Relaxed structures from a DFT study of the reaction B (adatom) + Si (top layer) → B (top layer) + Si (adatom) (an adatom's exchange into the top layer) on clean Si0.5Ge0.5(001)-2×1, strained to the lattice of Si (−2.0%)

They can include metastable forms and reference structures, such as a clean host or a free molecule. Learned potentials proposed many of the starting structures, and made any amorphous part.

A slab (BGe55H32Si57, net moment 1 μB), relaxed in r2SCAN+rVV10 with the first 64 atoms held:
145
Lattice="15.3748 0 0 0 15.3748 0 0 0 22.5" pbc="T T F"
H 1.922 0.803 6.033
H 5.766 0.766 6
H 9.609 0.803 6.033
H 13.453 0.766 6
H 1.922 3.04 6.033
H 9.609 3.04 6.033
H 5.766 3.078 6
H 13.453 3.078 6
H 1.922 4.647 6.033
H 5.766 4.647 6.033
H 9.609 4.61 6
H 13.453 4.61 6
H 1.922 6.884 6.033
H 5.766 6.884 6.033
H 9.609 6.921 6
H 13.453 6.921 6
H 1.922 8.453 6
H 5.766 8.453 6
H 9.609 8.453 6
H 13.453 8.491 6.033
H 13.453 10.728 6.033
H 1.922 10.765 6
H 5.766 10.765 6
H 9.609 10.765 6
H 1.922 12.335 6.033
H 5.766 12.335 6.033
H 9.609 12.297 6
H 13.453 12.335 6.033
H 1.922 14.571 6.033
H 5.766 14.571 6.033
H 9.609 14.609 6
H 13.453 14.571 6.033
Si 1.922 1.922 7.018
Ge 5.766 1.922 7.018
Si 9.609 1.922 7.018
Ge 13.453 1.922 7.018
Si 1.922 5.766 7.018
Si 5.766 5.766 7.018
Ge 9.609 5.766 7.018
Ge 13.453 5.766 7.018
Ge 1.922 9.609 7.018
Ge 5.766 9.609 7.018
Ge 9.609 9.609 7.018
Si 13.453 9.609 7.018
Si 1.922 13.453 7.018
Si 5.766 13.453 7.018
Ge 9.609 13.453 7.018
Si 13.453 13.453 7.018
Si 0 1.922 8.424
Ge 3.844 1.922 8.424
Si 7.687 1.922 8.424
Ge 11.531 1.922 8.424
Ge 0 5.766 8.424
Si 3.844 5.766 8.424
Ge 7.687 5.766 8.424
Ge 11.531 5.766 8.424
Ge 0 9.609 8.424
Si 3.844 9.609 8.424
Si 7.687 9.609 8.424
Si 11.531 9.609 8.424
Ge 0 13.453 8.424
Ge 3.844 13.453 8.424
Si 7.687 13.453 8.424
Si 11.531 13.453 8.424
Si 15.363 0.023 9.816
Ge 7.619 3.819 9.839
Si 11.568 3.842 9.83
Si 3.852 3.871 9.796
Si 0.009 7.681 9.814
Ge 3.866 7.691 9.818
Ge 7.724 7.703 9.837
Ge 11.582 7.713 9.845
Ge 3.839 11.501 9.836
Si 7.681 11.538 9.769
Si 11.524 11.532 9.77
Si 15.331 11.538 9.813
Si 7.678 15.373 9.786
Ge 15.315 3.821 9.859
Ge 11.573 15.347 9.855
Ge 3.863 15.37 9.877
Si 1.906 7.719 11.134
Si 1.855 11.522 11.124
Si 9.598 11.538 11.089
Si 9.579 15.358 11.131
Si 1.895 -0.001 11.17
Ge 1.95 3.836 11.194
Ge 9.613 3.795 11.155
Si 9.656 7.714 11.192
Si 13.507 0.015 11.282
Ge 5.685 3.844 11.337
Si 13.404 3.825 11.308
Ge 5.805 7.68 11.306
Ge 13.528 7.698 11.316
Ge 5.808 11.544 11.272
Ge 13.414 11.545 11.262
Ge 5.818 15.351 11.336
Si 1.834 9.63 12.443
Si 1.938 1.88 12.531
Si 9.591 1.858 12.507
Si 9.593 9.651 12.47
Ge 1.972 13.422 12.534
Si 9.58 13.443 12.451
Ge 1.938 5.836 12.577
Ge 9.643 5.763 12.559
Si 13.442 1.915 12.684
Ge 5.834 9.616 12.742
Si 13.464 9.634 12.719
Si 13.462 13.491 12.676
Ge 5.713 1.907 12.821
Ge 13.517 5.731 12.788
Ge 5.795 5.783 12.832
Ge 5.771 13.417 12.851
Si 3.704 9.644 13.791
Ge 11.455 1.854 14.022
Ge 0.048 2.05 14.036
Ge 11.457 9.504 14.018
Si 0.053 9.628 13.995
Si 0.031 13.376 13.988
Ge 11.453 13.638 13.988
Si 3.685 1.763 14.1
Ge 7.783 1.984 14.125
Si 0.134 5.687 14.124
Si 7.843 9.728 14.063
Si 7.842 13.292 14.063
Ge 7.799 5.644 14.224
Ge 11.523 5.904 14.194
Ge 3.803 5.952 14.247
Si 3.733 13.461 14.177
Si 8.728 7.716 14.841
Si 8.71 15.308 14.824
Ge 2.805 3.834 14.948
Si 10.577 3.874 14.865
Ge 10.55 11.573 14.857
Ge 0.945 15.349 14.921
Si 0.605 7.708 15.195
Si 0.612 11.511 15.252
Si 2.959 7.927 15.365
Ge 3.058 11.473 15.445
Si 0.509 3.86 15.581
Si 10.936 7.767 15.615
Si 8.261 11.518 15.588
Ge 10.988 0.029 15.696
Ge 3.314 15.329 15.732
Ge 8.327 3.776 15.812
B 3.704 9.639 15.833

A slab (BGe55H32Si57, net moment 1 μB), relaxed in r2SCAN+rVV10 with the first 64 atoms held:
145
Lattice="15.3748 0 0 0 15.3748 0 0 0 22.5" pbc="T T F"
H 1.922 0.803 6.033
H 5.766 0.766 6
H 9.609 0.803 6.033
H 13.453 0.766 6
H 1.922 3.04 6.033
H 9.609 3.04 6.033
H 5.766 3.078 6
H 13.453 3.078 6
H 1.922 4.647 6.033
H 5.766 4.647 6.033
H 9.609 4.61 6
H 13.453 4.61 6
H 1.922 6.884 6.033
H 5.766 6.884 6.033
H 9.609 6.921 6
H 13.453 6.921 6
H 1.922 8.453 6
H 5.766 8.453 6
H 9.609 8.453 6
H 13.453 8.491 6.033
H 13.453 10.728 6.033
H 1.922 10.765 6
H 5.766 10.765 6
H 9.609 10.765 6
H 1.922 12.335 6.033
H 5.766 12.335 6.033
H 9.609 12.297 6
H 13.453 12.335 6.033
H 1.922 14.571 6.033
H 5.766 14.571 6.033
H 9.609 14.609 6
H 13.453 14.571 6.033
Si 1.922 1.922 7.018
Ge 5.766 1.922 7.018
Si 9.609 1.922 7.018
Ge 13.453 1.922 7.018
Si 1.922 5.766 7.018
Si 5.766 5.766 7.018
Ge 9.609 5.766 7.018
Ge 13.453 5.766 7.018
Ge 1.922 9.609 7.018
Ge 5.766 9.609 7.018
Ge 9.609 9.609 7.018
Si 13.453 9.609 7.018
Si 1.922 13.453 7.018
Si 5.766 13.453 7.018
Ge 9.609 13.453 7.018
Si 13.453 13.453 7.018
Si 0 1.922 8.424
Ge 3.844 1.922 8.424
Si 7.687 1.922 8.424
Ge 11.531 1.922 8.424
Ge 0 5.766 8.424
Si 3.844 5.766 8.424
Ge 7.687 5.766 8.424
Ge 11.531 5.766 8.424
Ge 0 9.609 8.424
Si 3.844 9.609 8.424
Si 7.687 9.609 8.424
Si 11.531 9.609 8.424
Ge 0 13.453 8.424
Ge 3.844 13.453 8.424
Si 7.687 13.453 8.424
Si 11.531 13.453 8.424
Si 15.311 0.028 9.816
Ge 7.672 3.818 9.838
Ge 15.323 3.815 9.844
Si 3.894 3.871 9.794
Si 11.584 3.851 9.843
Ge 3.822 7.683 9.808
Ge 7.676 7.716 9.848
Ge 11.56 7.707 9.829
Si 15.349 7.684 9.823
Ge 3.874 11.508 9.826
Si 7.701 11.529 9.767
Si 11.577 11.54 9.763
Si 15.372 11.533 9.813
Si 7.668 15.372 9.798
Ge 11.531 15.339 9.871
Ge 3.835 15.369 9.881
Si 1.842 0.024 11.149
Ge 1.972 3.809 11.142
Si 1.872 7.713 11.142
Si 1.91 11.51 11.119
Si 9.644 11.555 11.052
Ge 9.644 3.827 11.201
Si 9.632 7.723 11.161
Si 9.544 15.333 11.185
Si 13.455 0.001 11.303
Ge 5.753 3.843 11.332
Si 13.434 3.826 11.313
Ge 5.73 7.691 11.315
Ge 13.481 7.706 11.32
Ge 5.828 11.542 11.277
Ge 13.476 11.55 11.267
Ge 5.794 15.356 11.335
Si 9.744 9.667 12.385
Si 1.915 1.893 12.524
Si 9.588 1.869 12.529
Ge 1.905 5.782 12.532
Si 1.921 9.625 12.466
Ge 1.892 13.443 12.499
Si 9.55 13.389 12.493
Ge 9.614 5.828 12.583
Si 13.426 1.918 12.689
Si 13.499 9.64 12.725
Si 13.467 13.476 12.71
Ge 5.713 1.915 12.825
Ge 13.473 5.739 12.79
Ge 5.732 5.784 12.829
Ge 5.727 9.623 12.763
Ge 5.791 13.42 12.849
Si 7.905 9.668 13.748
Ge 0.031 1.873 14.036
Si 0.109 9.552 13.986
Si 3.684 9.705 14.043
Ge 11.5 9.722 14.031
Ge 11.438 13.27 13.989
Ge 7.783 1.765 14.126
Si 3.676 1.993 14.085
Ge 11.457 2.034 14.066
Si 0.084 5.919 14.123
Si 3.728 13.271 14.086
Si 7.844 13.454 14.125
Si 0.023 13.574 14.072
Ge 3.736 5.634 14.223
Ge 11.451 5.699 14.176
Ge 7.741 5.905 14.235
Si 0.944 3.896 14.848
Si 2.79 7.703 14.818
Si 0.939 11.574 14.776
Ge 2.841 15.307 14.888
Ge 10.541 15.324 14.862
Ge 8.757 3.824 15.033
Si 10.931 7.764 15.228
Si 8.551 7.929 15.295
Si 8.485 11.451 15.272
Si 0.564 7.779 15.517
Si 8.267 15.27 15.614
Ge 0.46 0.003 15.687
Si 11.06 3.823 15.651
Ge 3.21 11.486 15.67
Ge 11.005 11.491 15.708
Ge 3.201 3.739 15.758
B 8.002 9.703 15.86

A slab (BGe55H32Si57, net moment 1 μB), relaxed in r2SCAN+rVV10 with the first 64 atoms held:
145
Lattice="15.3748 0 0 0 15.3748 0 0 0 22.5" pbc="T T F"
H 1.922 0.803 6.033
H 5.766 0.766 6
H 9.609 0.803 6.033
H 13.453 0.766 6
H 1.922 3.04 6.033
H 9.609 3.04 6.033
H 5.766 3.078 6
H 13.453 3.078 6
H 1.922 4.647 6.033
H 5.766 4.647 6.033
H 9.609 4.61 6
H 13.453 4.61 6
H 1.922 6.884 6.033
H 5.766 6.884 6.033
H 9.609 6.921 6
H 13.453 6.921 6
H 1.922 8.453 6
H 5.766 8.453 6
H 9.609 8.453 6
H 13.453 8.491 6.033
H 13.453 10.728 6.033
H 1.922 10.765 6
H 5.766 10.765 6
H 9.609 10.765 6
H 1.922 12.335 6.033
H 5.766 12.335 6.033
H 9.609 12.297 6
H 13.453 12.335 6.033
H 1.922 14.571 6.033
H 5.766 14.571 6.033
H 9.609 14.609 6
H 13.453 14.571 6.033
Si 1.922 1.922 7.018
Ge 5.766 1.922 7.018
Si 9.609 1.922 7.018
Ge 13.453 1.922 7.018
Si 1.922 5.766 7.018
Si 5.766 5.766 7.018
Ge 9.609 5.766 7.018
Ge 13.453 5.766 7.018
Ge 1.922 9.609 7.018
Ge 5.766 9.609 7.018
Ge 9.609 9.609 7.018
Si 13.453 9.609 7.018
Si 1.922 13.453 7.018
Si 5.766 13.453 7.018
Ge 9.609 13.453 7.018
Si 13.453 13.453 7.018
Si 0 1.922 8.424
Ge 3.844 1.922 8.424
Si 7.687 1.922 8.424
Ge 11.531 1.922 8.424
Ge 0 5.766 8.424
Si 3.844 5.766 8.424
Ge 7.687 5.766 8.424
Ge 11.531 5.766 8.424
Ge 0 9.609 8.424
Si 3.844 9.609 8.424
Si 7.687 9.609 8.424
Si 11.531 9.609 8.424
Ge 0 13.453 8.424
Ge 3.844 13.453 8.424
Si 7.687 13.453 8.424
Si 11.531 13.453 8.424
Si 15.317 0.03 9.814
Ge 7.675 3.822 9.842
Ge 15.329 3.817 9.848
Si 3.905 3.871 9.797
Si 11.603 3.852 9.838
Ge 3.808 7.682 9.801
Ge 7.657 7.715 9.841
Ge 11.547 7.709 9.832
Si 15.347 7.682 9.82
Ge 3.876 11.506 9.83
Si 7.692 11.531 9.762
Si 11.572 11.536 9.77
Si 15.371 11.533 9.814
Si 7.673 15.372 9.801
Ge 11.533 15.34 9.874
Ge 3.842 15.37 9.882
Si 9.626 11.584 11.05
Si 1.849 0.027 11.146
Ge 1.981 3.81 11.143
Si 1.865 7.716 11.143
Si 1.91 11.511 11.12
Ge 9.667 3.814 11.184
Si 9.607 7.727 11.154
Si 9.548 15.342 11.193
Si 13.463 0.006 11.3
Ge 5.761 3.849 11.343
Si 13.44 3.828 11.322
Ge 5.707 7.67 11.303
Ge 13.477 7.697 11.31
Ge 5.831 11.538 11.284
Ge 13.476 11.548 11.271
Ge 5.801 15.348 11.338
Si 9.719 9.689 12.372
Si 1.92 1.893 12.526
Si 9.593 1.878 12.539
Ge 1.911 5.785 12.531
Si 1.918 9.628 12.469
Ge 1.904 13.447 12.494
Si 9.563 13.402 12.509
Ge 9.584 5.819 12.571
Si 13.431 1.917 12.696
Ge 5.719 9.601 12.747
Si 13.516 9.622 12.714
Si 13.486 13.483 12.705
Ge 5.723 1.909 12.823
Ge 13.476 5.748 12.803
Ge 5.769 5.787 12.845
Ge 5.812 13.412 12.854
Si 7.868 9.476 13.766
Ge 0.036 1.858 14.043
Si 0.11 9.537 13.998
Si 3.687 9.697 14.04
Ge 11.504 9.732 13.992
Ge 11.47 13.281 13.989
Ge 7.789 1.794 14.134
Si 3.686 1.991 14.083
Ge 11.46 2.046 14.07
Si 0.097 5.907 14.126
Si 3.741 13.268 14.079
Si 0.04 13.564 14.064
Ge 3.751 5.635 14.211
Ge 11.464 5.669 14.222
Si 7.857 13.389 14.151
Ge 7.756 6.061 14.274
Si 10.486 7.746 14.725
Si 0.954 3.881 14.849
Si 2.799 7.695 14.821
Si 0.946 11.56 14.776
Ge 2.852 15.303 14.885
Ge 10.559 15.329 14.862
Ge 8.692 3.915 15.015
B 8.501 7.9 14.958
Si 8.64 11.332 15.111
Si 0.573 7.764 15.524
Si 8.291 15.264 15.597
Ge 3.213 3.742 15.748
Si 11.001 3.809 15.675
Ge 3.22 11.482 15.664
Ge 11.065 11.485 15.701
Ge 0.47 15.361 15.688
Si 7.799 9.386 16.175
